Relaxed structures: amorphous Ge44Si23Te20Se13

A learned potential made each cell by melting and quenching, and DFT then relaxed it at 0 K.

A cell of the glass, with its volume free (44 Ge, 13 Se, 23 Si and 20 Te atoms), relaxed in r2SCAN+rVV10:
100
Lattice="13.7528 0 0 0 13.7528 0 0 0 13.7528" pbc="T T T"
Si 11.069 8.772 0.01
Ge 2.788 0.483 0.359
Ge 0.073 3.909 0.432
Ge 3.602 4.431 0.489
Te 6.13 11.668 0.475
Se 2.39 6.552 0.901
Se 10.298 6.867 1.01
Te 6.176 8.039 1.006
Si 10.155 12.981 0.966
Si 2.048 2.701 1.177
Si 9.819 2.916 1.21
Se 5.918 4.398 1.209
Ge 12.376 0.119 1.304
Ge 8.528 0.911 1.448
Te 12.996 10.122 1.407
Si 12.137 2.512 1.468
Si 0.725 5.475 2.185
Se 3.08 12.796 2.317
Se 8.971 4.348 2.79
Te 9.555 11.419 2.94
Se 12.995 6.977 3.035
Ge 2.755 8.271 3.14
Si 13.154 13.207 3.461
Te 2.906 2.348 3.644
Se 12.647 3.07 3.665
Se 4.565 9.971 3.678
Si 8.565 13.677 3.679
Si 1.671 0.012 3.87
Ge 12.372 10.886 4.03
Si 1.837 4.681 4.128
Te 3.952 6.11 4.257
Te 7.56 7.664 4.337
Te 6.157 13.465 4.557
Si 12.195 1.101 4.759
Si 9.01 3.196 4.824
Si 9.884 1.046 5.281
Si 5.915 9.285 5.333
Te 1.148 9.514 5.268
Ge 13.293 7.159 5.531
Te 10.682 5.02 5.641
Te 6.733 3.667 5.729
Si 0.964 5.196 6.2
Te 11.006 8.595 6.169
Ge 6.424 11.46 6.258
Ge 1.975 13.613 6.299
Ge 9.006 6.926 6.428
Ge 13.607 1.227 6.694
Te 8.991 11.279 6.767
Ge 6.583 1.281 7.014
Ge 2.806 6.689 6.974
Si 1.3 11.367 7.131
Se 4.864 8.59 7.267
Ge 4.077 0.782 7.52
Si 13.718 3.485 7.459
Se 12.759 11.45 7.469
Ge 9.482 0.426 7.713
Te 3.974 4.428 7.798
Si 11.581 4.297 7.96
Ge 12.038 13.737 8.095
Ge 4.972 12.268 8.238
Te 13.489 7.799 8.499
Ge 8 6.39 8.626
Ge 6.7 8.485 8.85
Te 9.974 2.803 9.068
Ge 8.26 10.319 9.069
Ge 2.805 11.143 9.069
Ge 6.064 5.038 9.303
Ge 2.096 7.198 9.468
Ge 2.8 1.351 9.602
Ge 1.144 3.219 9.557
Ge 11.906 5.955 9.653
Te 6.679 2.592 10.023
Ge 12.364 9.879 10.236
Se 6.697 11.942 10.151
Ge 1.695 13.014 10.307
Ge 13.02 13.583 10.306
Ge 9.69 6.832 10.405
Si 9.984 9.238 10.412
Ge 3.084 9.212 10.638
Ge 1.42 5.297 10.878
Ge 5.472 8.614 10.991
Ge 8.465 13.728 10.987
Ge 4.331 2.466 11.158
Te 13.213 2.178 11.404
Ge 5.432 6.174 11.416
Ge 12.009 11.899 11.734
Ge 3.548 4.709 11.87
Ge 12.884 5.315 11.918
Te 13.041 8.116 12.292
Si 9.779 12.208 12.51
Ge 9.221 9.902 12.565
Ge 1.782 12.461 12.708
Se 9.517 3.578 12.786
Ge 9.062 5.966 12.828
Si 6.803 9.609 12.895
Te 2.735 10.093 13.124
Ge 7.176 0.095 13.228
Se 4.969 1.379 13.301
Si 6.697 5.959 13.453
Si 13.339 12.225 13.629

A cell of the glass, with its volume free (44 Ge, 13 Se, 23 Si and 20 Te atoms), relaxed in r2SCAN+rVV10:
100
Lattice="13.8672 0 0 0 13.8672 0 0 0 13.8672" pbc="T T T"
Te 7.845 2.391 0.069
Te 1.333 3.394 0.289
Ge 10.927 1.151 0.391
Si 2.285 1.09 0.575
Ge 5.302 13.168 1.144
Te 5.331 5.536 1.166
Se 9.261 5.78 1.307
Ge 2.185 11.185 1.271
Ge 7.76 13.742 1.259
Se 12.694 10.093 1.532
Si 1.384 6.992 1.583
Te 12.775 6.148 1.738
Si 1.018 13.274 1.713
Te 5.762 9.383 1.761
Te 4.366 1.704 1.922
Si 8.915 3.636 2.05
Ge 1.014 9.299 2.309
Se 10.495 12.465 2.273
Si 4.291 11.34 2.397
Ge 12.896 12.241 2.786
Te 12.671 1.717 3.1
Se 2.55 6.262 3.435
Si 10.602 3.045 3.588
Te 7.191 3.28 3.871
Se 7.37 12.446 4.297
Si 9.591 13.135 4.261
Te 2.52 13.772 4.288
Te 11.482 8.291 4.369
Ge 9.083 1.614 4.746
Ge 3.424 11.274 4.667
Ge 1.241 9.859 4.868
Ge 13.32 11.543 5.084
Se 1.383 3.351 5.23
Ge 1.088 5.767 5.281
Si 13.103 2.666 5.409
Ge 11.416 4.348 5.469
Se 8.162 9.125 5.848
Ge 12.603 6.488 5.887
Ge 11.001 11.978 5.889
Te 4.839 4.889 6.156
Si 10.374 9.685 6.204
Si 7.206 11.178 6.172
Ge 0.831 13.225 6.176
Si 4.874 10.989 6.635
Se 4.954 8.647 6.805
Te 4.759 0.953 6.887
Ge 13.273 1.061 7.124
Si 8.737 1.972 7.096
Se 8.815 5.95 7.12
Ge 2.635 5.733 7.209
Si 9.931 4.006 7.305
Ge 1.124 9.143 7.394
Si 11.681 13.241 7.813
Si 3.115 7.969 7.986
Si 6.586 2.149 8.117
Ge 13.083 7.662 8.057
Ge 2.06 12.965 8.34
Si 9.632 0.252 8.363
Ge 11.282 9.291 8.384
Te 8.326 11.919 8.379
Ge 4.502 12.629 8.439
Ge 5.99 4.485 8.492
Ge 1.147 1.508 8.787
Ge 1.935 3.922 8.811
Se 11.487 3.846 8.998
Ge 7.407 6.541 9.107
Ge 0.842 10.992 9.178
Ge 12.262 11.419 9.315
Ge 9.488 8.356 9.793
Ge 12.66 6.547 10.271
Ge 3.395 8.141 10.328
Te 4.092 3.919 10.352
Ge 9.289 1.142 10.527
Te 6.662 1.209 10.542
Ge 0.674 5.014 10.623
Se 13.601 1.396 10.734
Ge 6.101 12.302 10.672
Si 10.15 3.377 10.828
Si 1.778 9.777 11.115
Te 8.291 5.094 11.291
Te 5.78 8.612 11.298
Ge 2.732 6.058 11.48
Ge 9.813 9.945 11.556
Si 11.395 11.693 11.58
Ge 10.239 7.081 11.932
Si 13.757 3.271 12.04
Te 0.019 8.246 12.127
Se 2.873 0.571 12.294
Ge 10.076 13.582 12.34
Ge 4.434 12.643 12.661
Ge 11.488 3.301 12.834
Si 2.937 10.751 12.93
Ge 13.335 11.115 12.984
Se 8.047 12.478 13.054
Ge 4.34 8.889 13.49
Ge 5.179 3.247 13.642
Te 13.245 13.73 13.586
Te 9.033 8.8 13.674
Si 11.113 5.519 13.75
Ge 3.277 6.669 13.846

A cell of the glass, with its volume free (44 Ge, 13 Se, 23 Si and 20 Te atoms), relaxed in r2SCAN+rVV10:
100
Lattice="13.9185 0 0 0 13.9185 0 0 0 13.9185" pbc="T T T"
Si 4.784 2.645 0.306
Si 12.289 4.205 0.305
Ge 3.69 8.724 0.571
Ge 10.039 1.428 0.907
Se 3.072 4.068 0.882
Se 10.329 7.153 1.046
Se 0.228 7.28 1.058
Ge 7.923 0.256 1.191
Ge 2.562 10.8 1.447
Te 7.059 9.023 1.796
Ge 10.548 11.409 1.95
Ge 4.366 12.425 1.936
Te 13.812 11.063 2.191
Te 6.233 1.933 2.345
Ge 4.937 7.563 2.331
Te 6.484 5.436 2.435
Ge 12.134 3.893 2.78
Si 6.232 11.196 2.793
Ge 8.29 12.43 2.892
Ge 3.702 0.785 2.956
Se 10.867 1.852 3.104
Ge 10.727 5.939 3.185
Te 0.693 1.432 3.451
Ge 10.328 9.549 3.703
Se 1.635 6.917 4.07
Te 12.222 7.774 4.272
Ge 3.814 7.784 4.488
Si 13.374 11.503 4.633
Te 3.687 3.961 4.682
Ge 13.678 3.563 4.772
Se 3.269 10.101 4.84
Si 5.489 10.678 4.931
Si 6.778 5.317 4.977
Ge 9.03 6.114 5.041
Se 11.069 11.444 5.174
Te 8.116 13.556 5.291
Si 1.609 5.095 5.444
Ge 8.801 8.565 5.397
Ge 0.001 13.721 5.385
Ge 4.121 0.448 5.457
Se 6.965 3.26 6.053
Ge 5.445 6.983 6.088
Ge 5.762 12.705 6.132
Si 6.618 9.063 6.167
Se 0.074 9.973 6.223
Se 11.858 0.579 6.351
Si 4.757 2.526 6.496
Ge 2.028 0.141 6.76
Ge 12.642 2.773 6.908
Ge 11.789 10.119 7.22
Ge 10.034 5.847 7.348
Ge 10.039 8.369 7.525
Si 2.017 5.692 7.705
Ge 0.799 1.956 7.98
Ge 4.288 6.54 8.148
Te 13.88 7.105 8.187
Ge 6.488 9.761 8.462
Si 6.012 12.127 8.472
Se 1.91 10.58 8.643
Ge 11.686 4.409 8.683
Si 2.213 12.838 8.806
Ge 4.347 2.882 8.917
Ge 8.042 5.14 8.889
Ge 2.037 3.728 9.077
Te 8.186 13.31 9.098
Te 11.93 11.702 9.239
Si 5.558 4.875 9.345
Si 8.664 9.248 9.348
Te 9.473 3.081 9.563
Si 4.9 8.354 9.61
Si 4.283 12.94 9.85
Te 0.479 0.344 10.02
Ge 9.562 11.334 10.291
Ge 3.108 9.608 10.478
Ge 4.878 1.168 10.636
Si 0.053 6.728 10.69
Te 8.383 7.228 10.944
Ge 7.339 1.376 11.1
Ge 1.14 4.596 11.203
Si 5.107 5.43 11.603
Si 5.916 7.631 11.626
Ge 1.249 8.559 11.633
Se 11.874 6.981 11.653
Ge 3.942 11.509 11.772
Te 13.272 3.01 12.232
Te 13.639 10.525 12.381
Si 9.442 12.113 12.607
Ge 2.924 5.307 12.731
Ge 7.421 13.439 12.819
Si 3.962 0.917 12.879
Te 6.586 3.878 12.924
Ge 1.901 11.755 13.139
Te 11.37 13.728 13.096
Ge 5.727 9.599 13.151
Si 2.021 7.396 13.527
Ge 5.148 12.807 13.507
Te 1.6 0.354 13.725
Te 9.857 3.788 13.827
Se 9.686 10.233 13.841
Si 12.271 6.5 13.895

A cell of the glass, with its volume free (44 Ge, 13 Se, 23 Si and 20 Te atoms), relaxed in r2SCAN+rVV10:
100
Lattice="13.7431 0 0 0 13.7431 0 0 0 13.7431" pbc="T T T"
Si 3.524 1.346 0.323
Ge 7.107 6.911 0.413
Te 0.21 7.66 0.544
Ge 11.075 1.513 0.573
Ge 12.828 3.194 1.053
Ge 4.266 9.429 1.242
Te 8.629 1.758 1.343
Ge 4.722 3.2 1.298
Te 9.216 8.262 1.636
Ge 0.495 12.877 1.571
Si 4.807 11.676 1.731
Si 2.797 4.626 1.765
Te 11.211 5.034 1.799
Ge 1.909 9.094 2.03
Ge 11.968 13.538 2.033
Ge 1.997 1.028 2.139
Se 7.121 11.864 2.052
Te 6.956 4.87 2.335
Ge 0.984 3.25 2.605
Se 10.729 11.595 2.607
Si 7.747 9.835 2.981
Se 5.569 1.437 3.072
Ge 5.619 8.779 3.204
Ge 1.161 11.176 3.174
Si 3.286 5.828 3.684
Si 5.522 6.51 3.654
Ge 3.508 11.912 3.777
Si 3.623 0.563 3.85
Si 1.865 7.628 3.917
Te 12.397 1.178 4.278
Te 13.14 6.885 4.342
Ge 11.06 3.642 4.41
Ge 13.55 4.179 4.662
Si 11.083 11.482 4.869
Ge 4.407 9.971 5.023
Ge 9.054 10.089 5.088
Te 9.015 5.985 5.163
Si 13.494 11.123 5.211
Te 8.463 1.479 5.379
Ge 6.44 6.189 5.815
Si 2.591 8.675 5.835
Se 3.212 1.515 5.867
Si 3.342 5.028 5.91
Ge 10.639 13.734 5.86
Se 5.43 3.999 6.046
Te 7.56 11.844 6.307
Se 0.624 12.919 6.31
Si 9.146 8.128 6.498
Si 1.187 4.297 6.657
Ge 4.831 0.012 6.929
Si 13.13 7.59 6.908
Ge 0.645 9.606 6.865
Ge 5.869 9.979 7.002
Se 3.623 7.03 7.135
Ge 10.955 4.037 7.391
Si 6.992 7.89 7.445
Ge 8.893 2.671 7.765
Se 1.076 2.492 8.048
Ge 10.995 7.997 7.991
Se 0.319 5.872 8.098
Ge 11.468 0.234 8.235
Ge 0.973 11.495 8.478
Ge 12.475 2.579 8.711
Te 4.204 11.13 8.688
Se 5.316 1.032 8.992
Si 10.419 5.872 8.993
Te 8.919 0.326 9.067
Ge 5.054 3.485 9.086
Ge 12.298 11.855 9.219
Se 6.425 7.058 9.508
Ge 10.706 9.949 9.543
Ge 7.507 3.582 9.645
Te 8.101 10.414 9.7
Si 8.287 5.793 10.057
Te 1.046 8.901 10.382
Te 1.985 0.349 10.512
Si 12.584 3.248 11.05
Te 12.059 5.78 10.982
Te 2.922 5.898 11.047
Ge 3.344 10.078 11.02
Ge 8.761 1.977 11.175
Si 4.069 3.655 11.328
Ge 12.141 12.892 11.527
Ge 11.122 1.529 11.885
Si 11.093 9.321 11.855
Te 6.274 12.681 11.983
Si 2.443 2.184 12.214
Ge 2.579 12.14 12.17
Se 8.693 5.842 12.403
Ge 13.41 9.63 12.459
Ge 7.597 10.333 12.452
Te 5.073 8.629 12.59
Ge 0.48 3.495 12.769
Ge 7.05 1.523 12.934
Se 5.692 4.109 12.928
Te 10.286 11.532 12.905
Ge 0.3 11.999 13.003
Ge 10.729 7.141 13.097
Ge 1.766 5.542 13.379
Si 4.34 12.96 13.597

A cell of the glass, with its volume free (44 Ge, 13 Se, 23 Si and 20 Te atoms), relaxed in r2SCAN+rVV10:
100
Lattice="13.6928 0 0 0 13.6928 0 0 0 13.6928" pbc="T T T"
Te 6.723 9.893 0.091
Te 13.461 5.32 0.695
Ge 13.504 8.018 0.74
Si 3.833 7.098 1.007
Ge 6.912 4.889 1.053
Te 10.072 7.848 1.175
Ge 13.674 11.306 1.2
Ge 6.948 2.353 1.293
Ge 4.421 4.766 1.344
Te 1.625 1.039 1.69
Si 11.962 9.633 1.825
Si 5.583 8.349 1.924
Se 10.297 11.433 1.933
Ge 12.19 13.214 1.928
Te 9.008 0.88 2.015
Ge 1.945 8.126 1.972
Ge 3.935 11.595 2.075
Ge 11.458 5.841 2.476
Si 1.851 10.484 2.473
Ge 9.997 3.744 2.663
Ge 3.799 0.201 2.871
Ge 5.52 1.916 3.236
Te 7.177 6.66 3.203
Se 12.203 2.883 3.356
Si 5.167 10.081 3.431
Se 1.782 4.467 3.542
Si 4.064 3.923 3.756
Ge 1.587 6.834 4.051
Se 12.069 9.283 4.085
Se 7.249 10.579 4.231
Ge 12.784 7.006 4.395
Si 9.238 0.553 4.526
Ge 10.042 11.82 4.519
Se 1.472 10.392 4.747
Si 11.39 1.454 4.945
Te 12.568 12.908 4.868
Ge 5.239 5.711 4.965
Ge 6.93 0.952 5.084
Te 8.91 4.082 5.214
Te 2.707 0.066 5.3
Ge 3.707 9.72 5.294
Si 3.455 7.31 5.564
Ge 3.52 2.592 5.942
Se 9.585 7.75 5.901
Ge 6.67 12.307 5.876
Ge 4.34 11.833 6.483
Si 11.573 6.665 6.555
Ge 5.824 2.239 6.865
Ge 10.834 4.394 6.969
Ge 6.422 4.668 7.004
Te 12.219 2.194 7.181
Se 0.783 5.245 7.347
Te 6.191 8.755 7.493
Si 2.652 6.552 7.636
Ge 2.007 3.14 7.897
Si 8.517 7.836 7.943
Ge 8.102 11.566 7.921
Te 11.087 11.275 7.976
Te 1.085 12.775 8.303
Se 8.559 0.345 8.392
Te 4.142 4.784 8.679
Si 12.052 7.598 8.729
Se 0.116 9.079 8.68
Si 3.423 12.039 8.704
Ge 7.813 5.742 8.917
Si 10.215 9.072 9.021
Ge 6.35 1.242 9.065
Ge 9.99 4.702 9.252
Si 2.08 8.059 9.343
Si 5.678 9.39 9.916
Ge 3.397 9.983 9.877
Si 4.986 13.169 10.07
Te 0.44 3.103 10.289
Se 6.638 11.507 10.293
Ge 10.025 0.474 10.464
Ge 9.362 2.822 10.637
Ge 11.583 6.136 10.588
Ge 11.409 12.06 10.606
Ge 0.169 12.647 10.784
Ge 6.917 2.815 10.858
Ge 6.275 5.268 10.908
Se 2.192 6.649 11.154
Te 9.421 9.603 11.363
Si 0.714 1.053 11.792
Ge 6.213 7.903 11.806
Ge 12.454 4.331 12.096
Ge 9.936 7.209 12.21
Se 13.262 8.848 12.167
Si 3.045 10.187 12.265
Ge 3.785 7.913 12.482
Te 8.597 13.38 12.548
Ge 4.658 13.681 12.461
Ge 8.083 5.625 12.63
Ge 0.772 10.911 12.556
Si 6.661 1.343 12.768
Te 3.397 3.755 12.799
Si 2.685 1.328 13.106
Te 9.977 3.673 13.069
Te 12.321 1.044 13.171
Si 4.598 11.46 13.468

A cell of the glass, with its volume free (44 Ge, 13 Se, 23 Si and 20 Te atoms), relaxed in r2SCAN+rVV10:
100
Lattice="13.9239 0 0 0 13.9239 0 0 0 13.9239" pbc="T T T"
Ge 11.846 7.844 0.139
Te 0.98 0.99 0.203
Ge 3.993 6.549 0.322
Ge 1.478 9.317 0.646
Ge 9.519 8.218 0.872
Se 4.695 2.069 0.965
Se 6.066 7.92 1.21
Si 1.703 4.214 1.601
Ge 5.449 10.281 1.598
Si 13.494 8.386 1.759
Si 2.576 2.103 1.885
Ge 9.445 10.491 1.889
Si 13.373 4.703 2.022
Te 11.491 1.138 2.159
Ge 0.191 12.08 2.231
Ge 3.108 10.162 2.347
Te 8.34 2.418 2.429
Se 2.563 12.495 2.423
Si 3.24 5.741 2.497
Ge 8.967 6.745 2.823
Ge 5.849 2.813 2.95
Si 7.299 10.649 3.126
Si 11.947 3.378 3.259
Ge 13.662 6.657 3.33
Si 6.562 6.915 3.315
Si 13.322 10.099 3.306
Ge 9.735 4.402 3.447
Se 7.474 13.005 3.537
Si 13.052 13.749 3.614
Si 5.056 4.957 3.762
Ge 10.995 10.478 3.859
Si 2.011 6.966 4.068
Ge 2.674 1.768 4.278
Ge 5.474 0.791 4.476
Si 2.735 9.166 4.508
Ge 10.161 8.201 4.575
Si 6.605 8.841 4.671
Si 0.451 1.195 4.97
Ge 3.45 13.364 5.152
Si 12.873 2.89 5.321
Ge 12.113 6.89 5.251
Ge 11.872 12.371 5.258
Ge 0.688 10.072 5.417
Ge 3.719 3.766 5.564
Se 4.643 9.429 5.807
Si 8.02 13.417 5.804
Ge 1.973 5.461 5.925
Te 9.366 4.199 6.092
Se 6.935 1.411 6.321
Si 10.934 2.226 6.448
Te 8.274 8.061 6.423
Ge 10.29 13.829 6.381
Ge 13.46 8.293 6.738
Ge 13.768 4.533 6.772
Se 7.291 11.541 6.825
Si 13.751 11.91 6.774
Si 0.596 0.18 7.09
Ge 11.558 5.714 7.358
Te 3.04 0.308 7.779
Ge 4.435 2.756 7.869
Se 11.584 9.294 7.875
Te 3.099 6.566 8.06
Se 11.322 2.762 8.718
Ge 0.742 7.59 8.829
Ge 10.232 13.259 8.752
Ge 0.868 3.614 8.873
Ge 13.16 10.81 8.86
Ge 8.094 12.18 9.007
Ge 13.578 1.424 9.062
Te 6.845 3.848 9.561
Ge 3.199 4.252 9.558
Se 6.41 13.654 9.845
Si 9.974 1.293 10.022
Te 13.503 5.636 10.136
Ge 11.861 12.294 10.243
Te 8.428 10.002 10.311
Si 7.677 1.583 10.388
Ge 0.542 9.474 10.556
Te 2.327 11.921 10.682
Te 10.345 6.906 10.872
Ge 13.171 0.223 11.292
Te 3.734 1.517 11.346
Te 6.19 7.306 11.267
Ge 4.476 10.276 11.286
Si 5.567 3.209 11.712
Ge 12.056 8.726 11.748
Ge 10.549 10.762 11.716
Ge 1.263 2.584 11.884
Se 11.078 1.436 11.975
Te 2.788 8.339 12.489
Se 7.226 1.824 12.609
Ge 8.477 7.328 12.654
Ge 5.65 5.309 12.897
Te 1.812 4.959 13.125
Te 5.754 11.587 13.339
Ge 2.635 12.695 13.311
Se 0.334 11.345 13.768
Te 8.079 5.052 13.886
Te 11.994 5.196 13.875
Te 9.972 12.206 13.882
